Relaxed structures: I41/amd TbPO4(100) on R-3m NiCl2(0001)

1 cell of TbPO4(100) on 4 of NiCl2(0001), with [001] along [01-10]; the film is strained by +0.1% and −1.2% in the plane and +0.6% along its normal. The learned potential PET-MAD placed the film on the substrate, for up to three pairs of terminations. DFT then relaxed up to 6 Å on each side of the interface, with the rest of the substrate held and the rest of the film rigid, and the same atoms of each slab alone.

The interface (32 Cl, 16 Ni, 48 O, 12 P and 12 Tb atoms), relaxed in r2SCAN+rVV10:
120
Lattice="0 5.9685 0 -6.8919 0 0 0 0 56" pbc="T T F"
Cl -3.446 1.99 7.058
Cl 0 1.99 7.058
Cl -5.169 4.974 7.058
Cl -1.723 4.974 7.058
Ni -3.446 0 8.377
Ni 0 0 8.377
Ni -5.169 2.984 8.377
Ni -1.723 2.984 8.377
Cl -5.169 0.995 9.696
Cl -1.723 0.995 9.696
Cl -3.446 3.979 9.696
Cl 0 3.979 9.696
Cl -3.446 0 12.757
Cl 0 0 12.757
Cl -5.169 2.984 12.757
Cl -1.723 2.984 12.757
Ni -5.169 0.995 14.075
Ni -1.723 0.995 14.075
Ni -3.446 3.979 14.075
Ni 0 3.979 14.075
Cl -3.446 1.99 15.394
Cl 0 1.99 15.394
Cl -5.169 4.974 15.394
Cl -1.723 4.974 15.394
Cl -5.169 0.995 18.455
Cl -1.723 0.995 18.455
Cl -3.446 3.979 18.455
Cl 0 3.979 18.455
Ni -3.446 1.99 19.774
Ni 0 1.99 19.774
Ni -5.169 4.974 19.774
Ni -1.723 4.974 19.774
Cl -3.446 0 21.093
Cl 0 0 21.093
Cl -5.169 2.984 21.093
Cl -1.723 2.984 21.093
Cl -3.446 1.984 24.184
Cl 0 1.984 24.184
Cl -5.169 4.971 24.152
Cl -1.723 4.97 24.154
Ni -5.169 2.99 25.5
Ni -1.723 2.989 25.504
Ni -3.444 5.953 25.478
Ni -0.001 5.953 25.478
Cl -5.169 0.967 26.831
Cl -1.723 0.973 26.832
Cl -6.887 3.985 26.791
Cl -3.45 3.985 26.792
O -5.169 2.896 29.266
O -1.72 3.36 29.274
O -2.913 1.368 30.386
O -0.529 1.37 30.393
P -1.722 2.364 30.407
P -5.166 3.89 30.401
O -6.359 4.884 30.386
O -3.975 4.885 30.379
Tb -5.167 0.967 30.488
Tb -1.721 5.288 30.504
O -5.161 3.003 31.685
O -1.727 3.249 31.692
O -5.168 0.363 32.705
O -1.72 5.886 32.709
P -1.715 0.875 33.918
O -2.93 1.818 33.927
O -0.51 1.83 33.913
Tb -5.165 2.394 33.918
Tb -1.723 3.854 33.922
O -6.378 4.418 33.911
O -3.958 4.43 33.925
P -5.173 5.374 33.915
O -5.191 0.347 35.128
O -1.697 5.901 35.128
O -5.142 2.915 36.177
O -1.747 3.33 36.177
Tb -5.166 0.884 37.384
O -2.917 1.413 37.385
O -0.505 1.436 37.384
P -1.722 2.379 37.384
P -5.166 3.868 37.384
O -6.383 4.811 37.383
O -3.971 4.833 37.384
Tb -1.723 5.362 37.384
O -5.143 2.916 38.591
O -1.745 3.331 38.59
O -5.193 0.346 39.64
O -1.696 5.899 39.64
P -1.72 0.884 40.846
O -2.937 1.827 40.846
O -0.525 1.849 40.847
Tb -5.169 2.377 40.847
Tb -1.72 3.868 40.847
O -6.363 4.397 40.848
O -3.951 4.42 40.846
P -5.168 5.363 40.847
O -5.191 0.347 42.053
O -1.697 5.901 42.054
O -5.142 2.915 43.103
O -1.747 3.33 43.103
Tb -5.17 0.868 44.31
O -2.931 1.428 44.313
O -0.514 1.441 44.298
P -1.727 2.385 44.31
P -5.162 3.862 44.31
O -6.376 4.805 44.297
O -3.959 4.819 44.312
Tb -1.72 5.377 44.311
O -5.168 2.9 45.515
O -1.722 3.347 45.514
O -1.714 0.014 46.533
O -5.174 0.26 46.533
Tb -5.167 2.287 47.702
Tb -1.721 3.955 47.704
P -1.72 0.901 47.823
O -2.911 1.898 47.833
O -0.53 1.9 47.838
O -6.356 4.343 47.84
O -3.976 4.346 47.832
P -5.167 5.343 47.824
O -5.165 0.38 48.948
O -1.722 5.865 48.948

The strained slab of I41/amd TbPO4(100) alone (48 O, 12 P and 12 Tb atoms), relaxed in r2SCAN+rVV10:
72
Lattice="0 5.9685 0 -6.8919 0 0 0 0 33.6" pbc="T T F"
O -5.166 2.882 6.947
O -1.718 3.363 6.947
O -2.91 1.364 8.059
O -0.529 1.365 8.065
P -1.72 2.362 8.076
P -5.164 3.882 8.075
O -6.356 4.879 8.065
O -3.974 4.881 8.059
Tb -5.165 0.965 8.192
Tb -1.719 5.28 8.192
O -5.16 3.003 9.369
O -1.725 3.242 9.369
O -5.167 0.361 10.394
O -1.719 5.884 10.394
P -1.714 0.874 11.603
O -2.93 1.817 11.611
O -0.509 1.829 11.598
Tb -5.164 2.394 11.603
Tb -1.722 3.852 11.604
O -6.377 4.416 11.598
O -3.957 4.429 11.611
P -5.172 5.371 11.603
O -5.191 0.346 12.813
O -1.696 5.9 12.813
O -5.141 2.914 13.862
O -1.746 3.329 13.862
Tb -5.166 0.883 15.069
O -2.916 1.412 15.07
O -0.504 1.435 15.069
P -1.721 2.378 15.069
P -5.165 3.867 15.069
O -6.382 4.811 15.068
O -3.97 4.832 15.069
Tb -1.722 5.361 15.069
O -5.142 2.916 16.276
O -1.745 3.33 16.276
O -5.192 0.345 17.325
O -1.695 5.899 17.325
P -1.72 0.883 18.531
O -2.936 1.826 18.531
O -0.524 1.848 18.532
Tb -5.168 2.377 18.532
Tb -1.72 3.868 18.532
O -6.362 4.396 18.532
O -3.95 4.42 18.531
P -5.167 5.362 18.532
O -5.191 0.346 19.738
O -1.696 5.9 19.739
O -5.141 2.914 20.788
O -1.746 3.329 20.788
Tb -5.17 0.868 21.995
O -2.93 1.427 21.998
O -0.513 1.44 21.983
P -1.726 2.384 21.995
P -5.161 3.861 21.995
O -6.375 4.804 21.982
O -3.958 4.818 21.997
Tb -1.72 5.377 21.996
O -5.167 2.9 23.2
O -1.721 3.346 23.199
O -1.713 0.014 24.218
O -5.173 0.259 24.218
Tb -5.166 2.286 25.387
Tb -1.72 3.955 25.389
P -1.719 0.9 25.508
O -2.91 1.897 25.517
O -0.53 1.9 25.523
O -6.356 4.343 25.525
O -3.975 4.345 25.517
P -5.166 5.342 25.509
O -5.164 0.38 26.633
O -1.722 5.864 26.633
